Relaxed structures: LiRhS2

Shear strain was applied to LiRhS2 between [0001] and [1-100]. The strain is the decrease of the right angle between them, in hundredths of a radian. Only the atoms relaxed in the strained cells.

LiRhS2 (P-3m1), relaxed in LDA (VASP):
{"group": "P-3m1", "cell": {"a": 3.537, "c": 5.482}, "sites": [["Li", "1a", 0, 0, 0], ["Rh", "1b", 0, 0, 0.5], ["S", "2d", "1/3", "2/3", 0.2848]]}

LiRhS2 (P-3m1), relaxed in r2SCAN+D3(BJ) (our DFT code):
{"group": "P-3m1", "cell": {"a": 3.545, "c": 5.628}, "sites": [["Li", "1a", 0, 0, 0], ["Rh", "1b", 0, 0, 0.5], ["S", "2d", "1/3", "2/3", 0.2823]]}

LiRhS2 (P-3m1), +1.5% shear strain between [0001] and [1-100], relaxed in r2SCAN (our DFT code):
{"group": "C2/m", "cell": {"a": 6.171, "b": 3.562, "c": 5.718, "beta": 90.86}, "sites": [["Li", "2a", 0, 0, 0], ["Rh", "2c", 0, 0, 0.5], ["S", "4i", 0.1644, 0.5, 0.2859]]}

LiRhS2 (P-3m1), +1.5% shear strain between [0001] and [1-100], relaxed in PBEsol (our DFT code):
{"group": "C2/m", "cell": {"a": 6.159, "b": 3.556, "c": 5.588, "beta": 90.86}, "sites": [["Li", "2a", 0, 0, 0], ["Rh", "2c", 0, 0, 0.5], ["S", "4i", 0.1645, 0.5, 0.2878]]}

LiRhS2 (P-3m1), +1.5% shear strain between [0001] and [1-100], relaxed in LDA (VASP):
{"group": "C2/m", "cell": {"a": 6.127, "b": 3.537, "c": 5.482, "beta": 90.86}, "sites": [["Li", "2a", 0, 0, 0], ["Rh", "2c", 0, 0, 0.5], ["S", "4i", 0.1645, 0.5, 0.2848]]}

LiRhS2 (P-3m1), +1.5% shear strain between [0001] and [1-100], relaxed in r2SCAN+D3(BJ) (our DFT code):
{"group": "C2/m", "cell": {"a": 6.141, "b": 3.545, "c": 5.627, "beta": 90.86}, "sites": [["Li", "2a", 0, 0, 0], ["Rh", "2c", 0, 0, 0.5], ["S", "4i", 0.1645, 0.5, 0.2823]]}

LiRhS2 (P-3m1), +3% shear strain between [0001] and [1-100], relaxed in r2SCAN (our DFT code):
{"group": "C2/m", "cell": {"a": 6.171, "b": 3.562, "c": 5.718, "beta": 91.72}, "sites": [["Li", "2a", 0, 0, 0], ["Rh", "2c", 0, 0, 0.5], ["S", "4i", 0.1622, 0.5, 0.286]]}

LiRhS2 (P-3m1), +3% shear strain between [0001] and [1-100], relaxed in PBEsol (our DFT code):
{"group": "C2/m", "cell": {"a": 6.16, "b": 3.556, "c": 5.589, "beta": 91.72}, "sites": [["Li", "2a", 0, 0, 0], ["Rh", "2c", 0, 0, 0.5], ["S", "4i", 0.1623, 0.5, 0.2879]]}

LiRhS2 (P-3m1), +3% shear strain between [0001] and [1-100], relaxed in LDA (VASP):
{"group": "C2/m", "cell": {"a": 6.128, "b": 3.537, "c": 5.483, "beta": 91.72}, "sites": [["Li", "2a", 0, 0, 0], ["Rh", "2c", 0, 0, 0.5], ["S", "4i", 0.1624, 0.5, 0.2849]]}

LiRhS2 (P-3m1), +3% shear strain between [0001] and [1-100], relaxed in r2SCAN+D3(BJ) (our DFT code):
{"group": "C2/m", "cell": {"a": 6.141, "b": 3.545, "c": 5.628, "beta": 91.72}, "sites": [["Li", "2a", 0, 0, 0], ["Rh", "2c", 0, 0, 0.5], ["S", "4i", 0.1623, 0.5, 0.2824]]}

LiRhS2 (P-3m1), +4.5% shear strain between [0001] and [1-100], relaxed in r2SCAN (our DFT code):
{"group": "C2/m", "cell": {"a": 6.172, "b": 3.562, "c": 5.719, "beta": 92.58}, "sites": [["Li", "2a", 0, 0, 0], ["Rh", "2c", 0, 0, 0.5], ["S", "4i", 0.1599, 0.5, 0.2861]]}

LiRhS2 (P-3m1), +4.5% shear strain between [0001] and [1-100], relaxed in PBEsol (our DFT code):
{"group": "C2/m", "cell": {"a": 6.161, "b": 3.556, "c": 5.59, "beta": 92.58}, "sites": [["Li", "2a", 0, 0, 0], ["Rh", "2c", 0, 0, 0.5], ["S", "4i", 0.1601, 0.5, 0.288]]}

LiRhS2 (P-3m1), +4.5% shear strain between [0001] and [1-100], relaxed in LDA (VASP):
{"group": "C2/m", "cell": {"a": 6.128, "b": 3.537, "c": 5.484, "beta": 92.58}, "sites": [["Li", "2a", 0, 0, 0], ["Rh", "2c", 0, 0, 0.5], ["S", "4i", 0.1602, 0.5, 0.285]]}

LiRhS2 (P-3m1), +4.5% shear strain between [0001] and [1-100], relaxed in r2SCAN+D3(BJ) (our DFT code):
{"group": "C2/m", "cell": {"a": 6.142, "b": 3.545, "c": 5.628, "beta": 92.58}, "sites": [["Li", "2a", 0, 0, 0], ["Rh", "2c", 0, 0, 0.5], ["S", "4i", 0.1601, 0.5, 0.2825]]}
